Relaxed structures from a DFT study of Pt on N's site in free-standing monolayer h-BN

They can include metastable forms and reference structures, such as a clean host or a free molecule. Learned potentials proposed many of the starting structures, and made any amorphous part.

A slab (B81N80Pt, charge -1), relaxed in HSE06:
162
Lattice="22.4557 0 0 -11.2278 19.4472 0 0 0 16" pbc="T T F"
N 0 14.406 6.947
B 1.248 15.126 6.95
B 7.481 0 7.005
B 9.979 0 6.968
B 12.477 0 6.967
B 14.975 0 7.002
N 7.482 1.44 7.015
N 9.979 1.44 6.976
N 12.477 1.44 6.975
N 14.974 1.44 7.013
B 8.727 2.159 6.997
B 11.228 2.16 6.978
B 13.729 2.159 6.996
N 8.73 3.6 7.003
N 11.228 3.601 6.985
N 13.726 3.6 7.002
B 7.477 4.318 7.028
B 9.978 4.32 6.994
B 12.478 4.32 6.994
B 14.979 4.318 7.027
N 7.482 5.761 7.022
N 9.979 5.762 6.997
N 12.477 5.762 6.997
N 14.974 5.761 7.022
B 6.23 6.478 7.033
B 8.729 6.48 7.006
B 11.228 6.481 6.997
B 13.727 6.48 7.007
B 16.226 6.478 7.033
N -3.74 7.92 7.027
N -1.247 7.923 7.039
N 1.247 7.923 7.04
N 3.74 7.92 7.027
N 6.235 7.922 7.014
N 8.732 7.923 7.003
N 11.228 7.923 6.999
N 13.724 7.923 7.003
N 16.221 7.922 7.014
B -4.985 8.64 7.011
B -2.492 8.64 7.018
B 0 8.64 7.023
B 2.492 8.64 7.018
B 4.986 8.64 7.01
B 7.482 8.642 7.004
B 9.979 8.644 7.001
B 12.477 8.644 7.002
B 14.974 8.642 7.005
N -4.989 10.083 6.993
N -2.494 10.084 6.989
N 0 10.084 6.989
N 2.495 10.084 6.988
N 4.989 10.083 6.991
N 7.485 10.084 6.998
N 9.98 10.085 7.004
N 12.476 10.085 7.005
N 14.971 10.084 6.999
B -6.236 10.805 6.994
B -3.741 10.803 6.984
B -1.247 10.803 6.979
B 1.247 10.803 6.978
B 3.741 10.803 6.982
B 6.236 10.805 6.992
B 8.732 10.808 7.004
B 11.228 10.809 7.011
B 13.724 10.808 7.005
N -6.238 12.246 6.992
N -3.742 12.245 6.972
N -1.247 12.245 6.962
N 1.248 12.245 6.96
N 3.743 12.245 6.969
N 6.238 12.246 6.988
N 8.733 12.248 7.011
N 11.228 12.248 7.025
N 13.723 12.248 7.014
B -7.486 12.971 7.009
B -4.99 12.967 6.982
B -2.495 12.965 6.963
B 0 12.965 6.956
B 2.495 12.965 6.96
B 4.991 12.967 6.978
B 7.486 12.971 7.005
B 9.981 12.974 7.032
B 12.475 12.974 7.033
N -7.486 14.409 7.022
N -4.99 14.406 6.984
N -2.495 14.406 6.957
N 2.495 14.406 6.954
N 4.99 14.406 6.979
N 7.486 14.409 7.018
B -6.239 15.13 7.012
B -3.744 15.127 6.972
B -1.248 15.126 6.951
B 3.744 15.127 6.969
B 6.24 15.13 7.007
N -6.237 16.567 7.031
N -3.742 16.566 6.978
N -1.247 16.566 6.951
N 1.248 16.566 6.95
N 3.742 16.566 6.975
N 6.237 16.567 7.026
B -4.993 17.288 7.012
B -2.497 17.287 6.967
B 0 17.287 6.952
B 2.497 17.287 6.965
B 4.993 17.288 7.009
N -4.99 18.726 7.029
N -2.495 18.727 6.975
N 0 18.727 6.957
N 2.496 18.727 6.972
N 4.991 18.726 7.025
B 4.983 0 7.091
B 17.473 0 7.088
N 4.983 1.439 7.103
N 17.473 1.439 7.102
B 6.225 2.157 7.059
B 16.231 2.157 7.057
N 6.233 3.599 7.061
N 16.223 3.599 7.06
B 4.976 4.314 7.102
B 17.48 4.314 7.101
N -2.49 5.757 7.11
N 0 5.764 7.146
N 2.49 5.757 7.111
N 4.986 5.759 7.066
N 17.47 5.759 7.066
B -3.733 6.474 7.067
B -1.243 6.476 7.099
B 1.244 6.476 7.1
B 3.733 6.474 7.067
N 9.981 14.411 7.061
N 12.475 14.411 7.063
B -8.735 15.139 7.062
B 8.736 15.139 7.059
B 11.228 15.143 7.098
N -8.734 16.574 7.103
N 8.735 16.574 7.1
B -7.488 17.293 7.091
B 7.489 17.293 7.088
N -7.484 18.726 7.137
N 7.484 18.726 7.134
B 3.72 2.152 7.198
B 18.736 2.152 7.197
N 3.737 3.598 7.178
N 18.719 3.598 7.177
B -2.475 4.306 7.201
B 2.476 4.306 7.201
N 11.228 16.574 7.171
B -9.984 17.312 7.194
B 9.984 17.312 7.193
B 2.491 0.003 7.266
B 19.965 0.003 7.264
N 2.489 1.435 7.322
N 19.967 1.435 7.321
N -1.24 3.598 7.324
N 1.24 3.599 7.324
B 0 4.316 7.272
N -9.979 18.736 7.317
N 9.979 18.736 7.316
B 0 0.03 7.585
B -1.223 2.146 7.591
B 1.223 2.146 7.592
Pt 0 1.439 9.053

A slab (B81N80Pt, charge -2, net moment 1 μB), relaxed in r2SCAN+rVV10:
162
Lattice="22.4948 0 0 -11.2474 19.4811 0 0 0 16" pbc="T T F"
B 0 12.987 6.946
N 0 14.43 6.941
B -1.25 15.152 6.946
B 1.25 15.152 6.946
B 7.495 -0.001 7.013
B 9.997 -0.001 6.973
B 12.499 -0.001 6.973
B 15.001 -0.001 7.013
N 7.496 1.442 7.023
N 9.997 1.442 6.982
N 12.498 1.442 6.982
N 15 1.442 7.023
B 8.744 2.163 7.003
B 11.248 2.163 6.983
B 13.752 2.163 7.003
N 8.746 3.606 7.006
N 11.248 3.607 6.987
N 13.749 3.607 7.006
B 7.492 4.325 7.031
B 9.996 4.327 6.994
B 12.5 4.327 6.994
B 15.004 4.326 7.031
N 7.496 5.771 7.02
N 9.997 5.771 6.993
N 12.498 5.771 6.993
N 14.999 5.771 7.02
B 6.242 6.489 7.031
B 8.745 6.492 7.001
B 11.248 6.493 6.99
B 13.75 6.492 7.001
B 16.253 6.489 7.031
N -3.747 7.935 7.024
N -1.249 7.937 7.04
N 1.249 7.937 7.04
N 3.747 7.935 7.024
N 6.247 7.935 7.006
N 8.747 7.936 6.993
N 11.248 7.937 6.989
N 13.748 7.936 6.993
N 16.249 7.935 7.006
B -4.995 8.655 7.003
B -2.497 8.655 7.014
B 0 8.656 7.02
B 2.497 8.655 7.013
B 4.995 8.655 7.003
B 7.496 8.657 6.995
B 9.997 8.659 6.991
B 12.498 8.659 6.991
B 15 8.657 6.995
N -4.998 10.101 6.982
N -2.499 10.101 6.98
N 0 10.102 6.98
N 2.499 10.101 6.98
N 4.998 10.101 6.982
N 7.498 10.102 6.988
N 9.998 10.102 6.994
N 12.498 10.102 6.994
N 14.997 10.102 6.988
B -6.247 10.823 6.983
B -3.748 10.822 6.974
B -1.249 10.822 6.969
B 1.249 10.822 6.969
B 3.748 10.822 6.973
B 6.248 10.823 6.983
B 8.748 10.826 6.995
B 11.248 10.827 7.001
B 13.748 10.826 6.995
N -6.248 12.267 6.982
N -3.749 12.266 6.962
N -1.249 12.266 6.951
N 1.25 12.266 6.951
N 3.749 12.266 6.961
N 6.249 12.267 6.982
N 8.748 12.268 7.007
N 11.248 12.269 7.021
N 13.747 12.268 7.007
B -7.499 12.992 7.004
B -4.999 12.989 6.974
B -2.499 12.987 6.953
B 2.5 12.987 6.953
B 4.999 12.989 6.973
B 7.499 12.992 7.003
B 9.998 12.995 7.032
B 12.497 12.995 7.032
N -7.499 14.433 7.024
N -4.998 14.431 6.98
N -2.499 14.43 6.951
N 2.499 14.43 6.951
N 4.999 14.431 6.98
N 7.499 14.433 7.024
B -6.25 15.156 7.014
B -3.75 15.153 6.969
B 3.75 15.153 6.969
B 6.25 15.156 7.013
N -6.248 16.595 7.04
N -3.748 16.595 6.98
N -1.249 16.595 6.951
N 1.25 16.595 6.951
N 3.749 16.595 6.98
N 6.248 16.595 7.039
B -5.001 17.318 7.02
B -2.5 17.317 6.969
B 0 17.316 6.953
B 2.501 17.317 6.969
B 5.001 17.318 7.019
N -4.999 18.759 7.04
N -2.5 18.759 6.98
N 0 18.759 6.961
N 2.5 18.759 6.979
N 4.999 18.759 7.039
B 4.993 -0.001 7.108
B 17.502 -0.001 7.107
N 4.995 1.441 7.121
N 17.501 1.441 7.12
B 6.239 2.161 7.07
B 16.257 2.161 7.07
N 6.245 3.606 7.07
N 16.251 3.606 7.07
B 4.987 4.322 7.112
B 17.508 4.322 7.112
N -2.495 5.769 7.121
N 2.496 5.769 7.121
N 4.995 5.77 7.07
N 17.5 5.77 7.07
B -3.741 6.487 7.071
B -1.246 6.489 7.108
B 1.247 6.489 7.108
B 3.741 6.487 7.07
N 9.998 14.435 7.07
N 12.497 14.435 7.07
B -8.75 15.163 7.071
B 8.75 15.163 7.071
B 11.248 15.166 7.112
N -8.748 16.6 7.121
N 8.749 16.6 7.121
B -7.5 17.322 7.109
B 7.501 17.322 7.108
B 3.732 2.156 7.22
B 18.764 2.156 7.22
N 3.745 3.605 7.196
N 18.75 3.605 7.195
B -2.483 4.318 7.22
B 2.484 4.318 7.22
N 0 5.774 7.159
N 11.248 16.6 7.196
B -9.999 17.336 7.22
B 10 17.336 7.22
N -7.496 18.758 7.16
N 7.497 18.758 7.159
B 2.497 0.002 7.297
B 19.998 0.002 7.296
B 0 4.326 7.297
N 2.5 1.438 7.352
N 19.996 1.438 7.351
N -1.245 3.61 7.351
N 1.246 3.61 7.351
N -9.993 18.762 7.351
N 9.994 18.762 7.351
B 0 0.011 7.625
B -1.24 2.159 7.625
B 1.241 2.159 7.626
Pt 0 1.443 9.059

A slab (B81N80Pt, charge +1), relaxed in HSE06:
162
Lattice="22.4557 0 0 -11.2278 19.4472 0 0 0 16" pbc="T T F"
N 11.228 3.602 6.946
B 12.474 4.323 6.944
N 9.98 5.762 6.93
N 12.476 5.762 6.926
B 8.735 6.483 6.946
B 11.228 6.483 6.917
B 13.721 6.484 6.943
N 8.733 7.923 6.931
N 11.228 7.923 6.91
N 13.723 7.923 6.933
B 9.981 8.643 6.918
B 12.475 8.643 6.92
N 7.486 10.083 6.949
N 9.981 10.084 6.928
N 12.476 10.084 6.933
B 8.733 10.802 6.946
B 11.228 10.802 6.944
B 9.981 0.001 7.01
B 12.475 0.001 6.997
N 9.98 1.441 6.991
N 12.476 1.441 6.979
N 14.97 1.442 7.048
B 8.736 2.162 7.016
B 11.228 2.162 6.968
B 13.72 2.162 6.996
N 8.733 3.602 6.99
N 13.723 3.602 6.975
B 7.49 4.324 7.027
B 9.981 4.323 6.951
B 14.966 4.324 7.009
N 7.485 5.762 6.993
N 14.97 5.763 6.984
B 6.242 6.485 7.028
B 16.214 6.485 7.022
N 6.238 7.923 6.992
N 16.218 7.923 6.996
B -4.993 8.646 7.027
B 4.993 8.645 7.019
B 7.487 8.643 6.953
B 14.969 8.644 6.96
N -4.99 10.084 7.013
N 4.991 10.083 6.995
N 14.971 10.084 6.964
B -6.238 10.804 6.993
B -3.743 10.804 7.034
B 3.744 10.804 7.014
B 6.239 10.803 6.972
B 13.723 10.802 6.96
N -6.238 12.244 7.013
N -3.743 12.244 7.031
N -1.247 12.244 7.039
N 1.248 12.243 7.029
N 3.743 12.244 7.004
N 6.238 12.244 6.983
N 8.733 12.244 6.977
N 11.228 12.244 6.985
N 13.723 12.244 6.996
B -7.485 12.961 7.027
B -4.99 12.964 7.033
B -2.495 12.965 7.036
B 0 12.965 7.029
B 2.496 12.965 7.014
B 4.991 12.964 7
B 7.485 12.961 6.999
B 9.981 12.96 7.011
B 12.476 12.96 7.022
N -2.496 14.406 7.038
N 0 14.405 7.02
N 2.496 14.406 7.012
N 4.992 14.407 7.022
B -1.247 15.126 7.028
B 1.248 15.126 7.014
B 3.743 15.125 7.024
N -1.248 16.567 7.026
N 1.249 16.567 7.011
N 3.745 16.568 7.042
B 0 17.287 7.011
B 2.495 17.287 7.023
N -2.497 18.728 7.047
N 0 18.728 7
N 2.497 18.728 7.02
B 7.488 0.001 7.094
B 14.969 0.001 7.06
N 7.486 1.441 7.079
B 6.249 2.164 7.144
B 16.208 2.164 7.113
N 6.239 3.603 7.112
N 16.217 3.603 7.087
N 4.992 5.763 7.113
N 17.464 5.763 7.102
B 3.751 6.49 7.146
B 18.705 6.49 7.141
N -3.744 7.924 7.085
N 3.744 7.923 7.082
B -2.497 8.645 7.102
B 0 8.646 7.139
B 2.497 8.645 7.097
N -2.495 10.082 7.063
N 0 10.081 7.083
N 2.495 10.082 7.051
B -1.248 10.804 7.061
B 1.248 10.804 7.054
N -7.485 14.404 7.084
N -4.992 14.406 7.062
N 7.486 14.404 7.051
N 9.981 14.403 7.089
N 12.476 14.403 7.102
B -6.237 15.123 7.101
B -3.742 15.125 7.06
B 6.238 15.123 7.062
B 8.731 15.115 7.115
B 13.726 15.114 7.14
N -3.745 16.568 7.08
N 6.241 16.568 7.121
B -4.988 17.285 7.136
B -2.494 17.287 7.051
B 4.989 17.286 7.094
N 4.994 18.729 7.12
B 17.458 0 7.223
N 17.458 1.442 7.225
B 5.002 4.328 7.178
B 17.454 4.328 7.158
N -1.247 7.92 7.165
N 1.248 7.92 7.164
B 11.228 15.112 7.159
N -6.24 16.568 7.164
N 8.73 16.559 7.226
B 7.481 17.28 7.224
N -4.993 18.728 7.162
B 4.999 0 7.261
N 4.999 1.442 7.259
N 3.751 3.606 7.33
N 18.704 3.606 7.308
N -2.5 5.769 7.253
N 2.501 5.769 7.261
B -1.251 6.49 7.261
B 1.251 6.49 7.263
N -8.729 16.558 7.253
N 11.228 16.556 7.309
B -7.481 17.279 7.26
N 7.487 18.728 7.324
B 3.778 2.17 7.392
B 18.678 2.17 7.365
B 2.521 4.347 7.393
B 19.935 4.347 7.38
N 0 5.761 7.36
B 9.971 17.251 7.366
B 12.485 17.251 7.38
N -7.487 18.728 7.359
B 8.71 19.434 7.535
N 2.532 1.443 7.632
N 19.923 1.442 7.61
N -1.269 3.632 7.623
N 1.268 3.632 7.632
B -0.001 4.347 7.56
N -9.965 18.693 7.623
N 9.963 18.693 7.61
B -8.711 19.434 7.559
B 1.405 2.252 7.916
B 21.047 2.251 7.903
B 11.226 19.262 7.904
Pt -0.007 1.436 9.09

A slab (B81N80Pt, net moment 1 μB), relaxed in HSE06:
162
Lattice="22.4557 0 0 -11.2278 19.4472 0 0 0 16" pbc="T T F"
N 11.228 3.601 6.949
N 9.98 5.762 6.945
N 12.476 5.762 6.947
B 11.228 6.482 6.942
N 8.732 7.923 6.946
N 11.228 7.923 6.943
B 9.98 8.643 6.943
B 12.476 8.643 6.947
N 7.485 10.084 6.949
N 9.98 10.084 6.949
N 14.971 10.084 6.949
B 7.484 0 7.044
B 9.98 0 6.978
B 12.476 0 6.978
B 14.972 0 7.046
N 7.485 1.441 7.042
N 9.98 1.44 6.971
N 12.476 1.44 6.97
N 14.971 1.44 7.041
B 8.732 2.161 6.996
B 11.228 2.161 6.96
B 13.724 2.161 6.994
N 8.732 3.601 6.982
N 13.724 3.601 6.98
B 7.484 4.321 7.015
B 9.98 4.321 6.955
B 12.476 4.321 6.955
B 14.971 4.321 7.013
N 7.484 5.762 6.99
N 14.971 5.762 6.989
B 6.237 6.482 7.014
B 8.732 6.482 6.957
B 13.724 6.482 6.959
B 16.219 6.482 7.011
N -3.742 7.922 7.029
N 3.742 7.922 7.038
N 6.237 7.922 6.98
N 13.723 7.923 6.952
N 16.219 7.922 6.977
B -4.99 8.643 6.985
B -2.494 8.642 7.031
B 2.495 8.642 7.039
B 4.99 8.643 6.993
B 7.485 8.643 6.955
B 14.971 8.643 6.956
N -4.99 10.083 6.958
N -2.495 10.082 6.983
N 0 10.082 7.003
N 2.495 10.082 6.993
N 4.99 10.083 6.968
N 12.475 10.084 6.953
B -6.237 10.804 6.953
B -3.742 10.803 6.961
B -1.247 10.803 6.979
B 1.247 10.803 6.985
B 3.742 10.803 6.973
B 6.238 10.804 6.96
B 8.733 10.805 6.958
B 11.228 10.805 6.963
B 13.723 10.804 6.958
N -6.238 12.245 6.961
N -3.743 12.244 6.952
N -1.248 12.244 6.955
N 1.248 12.244 6.961
N 3.743 12.244 6.965
N 6.238 12.245 6.971
N 8.733 12.245 6.985
N 11.228 12.245 6.995
N 13.723 12.245 6.982
B -7.485 12.965 6.99
B -4.99 12.965 6.965
B -2.495 12.965 6.953
B 0 12.964 6.955
B 2.495 12.965 6.963
B 4.99 12.965 6.978
B 7.485 12.965 6.998
B 9.98 12.966 7.019
B 12.475 12.966 7.017
N -7.486 14.406 7.036
N -4.991 14.406 6.99
N -2.496 14.406 6.959
N 0 14.405 6.952
N 2.496 14.406 6.968
N 4.991 14.406 7.002
N 7.486 14.406 7.045
B -6.238 15.127 7.037
B -3.743 15.126 6.985
B -1.248 15.126 6.958
B 1.248 15.126 6.963
B 3.743 15.126 6.996
B 6.238 15.126 7.048
N -3.744 16.567 7.01
N -1.248 16.566 6.966
N 1.248 16.566 6.97
N 3.744 16.567 7.019
B -2.496 17.287 6.991
B 0 17.286 6.967
B 2.496 17.287 6.996
N -2.496 18.727 7
N 0 18.727 6.968
N 2.496 18.727 7.002
B 6.239 2.161 7.101
B 16.217 2.161 7.099
N 6.238 3.601 7.082
N 16.218 3.601 7.079
B 4.991 4.322 7.138
B 17.465 4.322 7.134
N 4.99 5.762 7.081
N 17.466 5.762 7.075
B -3.743 6.483 7.093
B 3.743 6.483 7.099
N -1.247 7.921 7.085
N 1.247 7.921 7.09
B 0 8.642 7.06
N 9.98 14.405 7.085
N 12.475 14.406 7.081
B -8.732 15.125 7.097
B 8.732 15.125 7.103
B 11.228 15.125 7.138
N -6.239 16.567 7.09
N 6.239 16.567 7.099
B -4.991 17.287 7.065
B 4.991 17.287 7.073
N -4.992 18.727 7.093
N 4.992 18.727 7.098
B 4.991 0 7.178
B 17.465 0 7.182
N 4.993 1.441 7.184
N 17.463 1.441 7.186
N -2.496 5.765 7.181
N 2.497 5.765 7.185
B -1.248 6.483 7.176
B 1.248 6.483 7.179
N -8.731 16.564 7.181
N 8.731 16.564 7.187
B -7.485 17.286 7.176
B 7.485 17.286 7.183
B 3.753 2.162 7.298
B 18.703 2.162 7.3
N 3.746 3.604 7.256
N 18.71 3.604 7.256
B -2.501 4.33 7.3
B 2.501 4.33 7.3
N 0 5.762 7.255
N 11.228 16.562 7.255
B -9.976 17.277 7.296
B 9.976 17.277 7.299
N -7.486 18.727 7.25
N 7.486 18.727 7.256
B 0 4.331 7.424
B -8.725 19.443 7.416
B 8.725 19.443 7.422
N 2.514 1.441 7.476
N 19.942 1.441 7.483
N -1.257 3.618 7.485
N 1.257 3.618 7.482
N -9.971 18.711 7.475
N 9.971 18.711 7.479
B 1.328 2.207 7.769
B 21.128 2.207 7.773
B 11.228 19.355 7.767
Pt 0.002 1.439 9.058

A slab (B81N80Pt, charge +1), relaxed in rev-vdW-DF2:
162
Lattice="22.5838 0 0 -11.2919 19.5581 0 0 0 16" pbc="T T F"
N 10.037 5.795 6.938
N 12.546 5.795 6.938
B 11.292 6.52 6.927
N 8.783 7.968 6.938
N 11.292 7.968 6.921
N 13.801 7.968 6.939
B 10.038 8.692 6.927
B 12.546 8.692 6.928
N 10.037 10.141 6.938
N 12.546 10.141 6.939
B 10.038 0.001 7
B 12.546 0.001 7
N 10.037 1.449 6.988
N 12.546 1.449 6.988
B 8.786 2.175 7.01
B 11.292 2.174 6.973
B 13.798 2.175 7.01
N 8.783 3.623 6.989
N 11.292 3.622 6.954
N 13.801 3.623 6.989
B 7.533 4.349 7.021
B 10.039 4.348 6.956
B 12.545 4.348 6.956
B 15.051 4.349 7.022
N 7.529 5.795 6.992
N 15.055 5.795 6.993
B 6.278 6.522 7.022
B 8.785 6.521 6.951
B 13.799 6.521 6.952
B 16.305 6.522 7.023
N 6.274 7.968 6.989
N 16.31 7.968 6.992
B -5.022 8.695 7.013
B 5.022 8.695 7.011
B 7.53 8.693 6.956
B 15.054 8.693 6.958
N -5.019 10.141 6.992
N -2.509 10.139 7.032
N 2.509 10.139 7.03
N 5.019 10.141 6.989
N 7.528 10.141 6.955
N 15.055 10.141 6.957
B -6.274 10.865 6.976
B -3.765 10.866 7.004
B -1.255 10.866 7.028
B 1.255 10.866 7.027
B 3.765 10.866 7.002
B 6.274 10.865 6.974
B 8.783 10.864 6.956
B 11.292 10.863 6.951
B 13.801 10.864 6.958
N -6.274 12.314 6.991
N -3.765 12.314 6.997
N -1.255 12.313 7.003
N 1.255 12.313 7.002
N 3.765 12.314 6.994
N 6.274 12.314 6.988
N 8.783 12.314 6.989
N 11.292 12.313 6.992
N 13.801 12.314 6.99
B -7.528 13.035 7.012
B -5.019 13.038 7.003
B -2.51 13.039 6.999
B 0 13.039 6.998
B 2.51 13.039 6.998
B 5.019 13.038 7.001
B 7.528 13.035 7.009
B 10.037 13.033 7.021
B 12.547 13.033 7.022
N -5.02 14.488 7.03
N -2.511 14.488 7.002
N 0 14.488 6.992
N 2.51 14.488 7.001
N 5.02 14.488 7.028
B -3.764 15.211 7.026
B -1.255 15.212 6.997
B 1.255 15.212 6.997
B 3.764 15.211 7.024
N -3.766 16.662 7.049
N -1.256 16.661 7.001
N 1.256 16.661 7
N 3.766 16.662 7.048
B -2.509 17.385 7.025
B 0 17.385 6.997
B 2.509 17.385 7.024
N -2.511 18.835 7.028
N 0 18.835 6.993
N 2.511 18.835 7.027
B 7.531 0.001 7.074
B 15.053 0.001 7.073
N 7.529 1.45 7.064
N 15.054 1.45 7.064
B 6.285 2.177 7.128
B 16.299 2.177 7.127
N 6.276 3.623 7.099
N 16.308 3.623 7.099
N 5.021 5.796 7.099
N 17.562 5.796 7.101
B 3.773 6.528 7.129
B 18.811 6.528 7.13
N -3.766 7.969 7.068
N -1.255 7.965 7.14
N 1.255 7.965 7.139
N 3.766 7.969 7.066
B -2.512 8.694 7.078
B 0 8.695 7.111
B 2.511 8.694 7.076
N 0 10.138 7.051
N -7.528 14.486 7.066
N 7.528 14.486 7.063
N 10.037 14.485 7.098
N 12.546 14.485 7.099
B -6.273 15.209 7.076
B 6.273 15.209 7.073
B 8.78 15.2 7.127
B 13.804 15.2 7.128
N -6.276 16.662 7.138
N 6.276 16.662 7.136
B -5.017 17.384 7.109
B 5.017 17.384 7.107
N -5.021 18.835 7.137
N 5.021 18.835 7.136
B 5.027 0 7.239
B 17.556 0 7.238
N 5.028 1.45 7.239
N 17.556 1.45 7.238
B 5.031 4.353 7.162
B 17.553 4.354 7.162
N -2.515 5.802 7.24
N 2.515 5.802 7.24
B -1.259 6.527 7.241
B 1.259 6.527 7.241
B 11.292 15.197 7.161
N -8.779 16.652 7.239
N 8.779 16.652 7.237
B -7.523 17.378 7.24
B 7.523 17.378 7.238
N 3.774 3.627 7.311
N 18.81 3.627 7.311
N 0 5.794 7.34
N 11.292 16.65 7.31
N -7.529 18.834 7.339
N 7.529 18.834 7.337
B 3.801 2.183 7.373
B 18.783 2.183 7.373
B 2.536 4.373 7.374
B 20.047 4.373 7.374
B 10.027 17.348 7.372
B 12.556 17.348 7.373
B 0 4.373 7.547
B -8.759 19.545 7.546
B 8.759 19.545 7.545
N 2.548 1.451 7.616
N 20.035 1.451 7.615
N -1.276 3.654 7.616
N 1.276 3.654 7.617
N -10.02 18.799 7.615
N 10.02 18.799 7.615
B 1.42 2.269 7.909
B 21.163 2.268 7.908
B 11.292 19.367 7.907
Pt 0 1.448 9.079

A slab (B81N80Pt, net moment 1 μB), relaxed in rev-vdW-DF2:
162
Lattice="22.5838 0 0 -11.2919 19.5581 0 0 0 16" pbc="T T F"
B 7.527 0 7.047
B 10.037 0 7.013
B 12.547 0 7.013
B 15.057 0 7.048
N 10.037 1.449 7.017
N 12.547 1.449 7.017
B 8.783 2.173 7.031
B 11.292 2.173 7.015
B 13.801 2.173 7.032
N 8.782 3.622 7.03
N 11.292 3.622 7.016
N 13.801 3.622 7.03
B 7.528 4.346 7.048
B 10.037 4.346 7.019
B 12.547 4.346 7.02
B 15.056 4.346 7.048
N 7.528 5.795 7.035
N 10.037 5.795 7.016
N 12.547 5.795 7.016
N 15.056 5.795 7.035
B 6.273 6.519 7.043
B 8.783 6.519 7.019
B 11.292 6.519 7.012
B 13.801 6.519 7.019
B 16.311 6.519 7.043
N -3.764 7.968 7.04
N 3.764 7.968 7.04
N 6.273 7.968 7.02
N 8.783 7.968 7.01
N 11.292 7.968 7.008
N 13.801 7.968 7.01
N 16.311 7.968 7.019
B -5.019 8.692 7.018
B -2.509 8.692 7.036
B 0 8.692 7.049
B 2.509 8.692 7.036
B 5.019 8.692 7.018
B 7.528 8.692 7.009
B 10.037 8.693 7.007
B 12.547 8.693 7.007
B 15.056 8.692 7.009
N -5.019 10.141 7
N -2.509 10.14 7.006
N 0 10.14 7.012
N 2.509 10.14 7.007
N 5.019 10.141 7.001
N 7.528 10.141 7.002
N 10.037 10.141 7.006
N 12.547 10.141 7.006
N 15.056 10.141 7.001
B -6.273 10.866 6.999
B -3.764 10.865 6.997
B -1.255 10.865 7.001
B 1.255 10.865 7.001
B 3.764 10.865 6.998
B 6.273 10.866 6.999
B 8.783 10.866 7.006
B 11.292 10.866 7.01
B 13.801 10.866 7.005
N -6.273 12.315 7
N -3.764 12.314 6.99
N -1.255 12.314 6.988
N 1.255 12.314 6.989
N 3.764 12.314 6.991
N 6.273 12.315 7
N 8.783 12.315 7.015
N 11.292 12.315 7.024
N 13.801 12.315 7.014
B -7.528 13.039 7.015
B -5.019 13.039 6.998
B -2.509 13.039 6.989
B 0 13.038 6.987
B 2.509 13.039 6.99
B 5.019 13.039 6.999
B 7.528 13.039 7.016
B 10.037 13.039 7.035
B 12.546 13.039 7.035
N -7.528 14.488 7.038
N -5.019 14.488 7.008
N -2.51 14.488 6.991
N 0 14.487 6.987
N 2.51 14.488 6.992
N 5.019 14.488 7.009
N 7.528 14.488 7.039
B -6.274 15.213 7.037
B -3.764 15.212 7.005
B -1.255 15.212 6.991
B 1.255 15.212 6.991
B 3.764 15.212 7.006
B 6.274 15.213 7.038
N -3.765 16.661 7.019
N -1.255 16.661 6.997
N 1.255 16.661 6.997
N 3.765 16.661 7.02
B -2.51 17.385 7.011
B 0 17.385 6.999
B 2.51 17.385 7.012
N -2.51 18.834 7.019
N 0 18.834 7.005
N 2.51 18.834 7.02
B 5.019 0 7.146
B 17.565 0 7.147
N 7.528 1.449 7.052
N 15.056 1.449 7.052
B 6.275 2.173 7.093
B 16.309 2.173 7.094
N 6.273 3.622 7.085
N 16.31 3.622 7.086
B 5.02 4.347 7.125
B 17.564 4.347 7.125
N -2.51 5.797 7.148
N 2.51 5.797 7.148
N 5.019 5.795 7.081
N 17.565 5.795 7.081
B -3.765 6.52 7.086
B -1.255 6.52 7.141
B 1.255 6.52 7.141
B 3.765 6.52 7.086
N -1.254 7.967 7.068
N 1.254 7.967 7.068
N 10.037 14.488 7.074
N 12.546 14.488 7.074
B -8.782 15.211 7.082
B 8.782 15.211 7.082
B 11.292 15.211 7.117
N -8.781 16.659 7.146
N -6.274 16.662 7.071
N 6.274 16.662 7.072
N 8.781 16.659 7.146
B -7.528 17.385 7.142
B -5.019 17.385 7.055
B 5.019 17.385 7.056
B 7.528 17.385 7.143
N -5.02 18.834 7.076
N 5.02 18.834 7.077
N 5.021 1.448 7.153
N 17.562 1.448 7.154
N 3.767 3.624 7.221
N 18.817 3.624 7.222
N 0 5.794 7.206
N 11.292 16.657 7.216
N -7.529 18.834 7.209
N 7.529 18.834 7.209
B 3.774 2.174 7.26
B 18.81 2.174 7.26
B -2.515 4.354 7.258
B 2.515 4.354 7.258
B -10.033 17.376 7.255
B 10.033 17.376 7.255
N 2.528 1.448 7.433
N 20.056 1.448 7.433
N -1.263 3.638 7.432
N 1.264 3.638 7.432
B 0 4.355 7.371
N -10.028 18.818 7.431
N 10.028 18.818 7.431
B -8.775 19.554 7.372
B 8.775 19.554 7.373
B 1.337 2.221 7.723
B 21.247 2.221 7.723
B 11.292 19.462 7.722
Pt 0 1.448 9.013
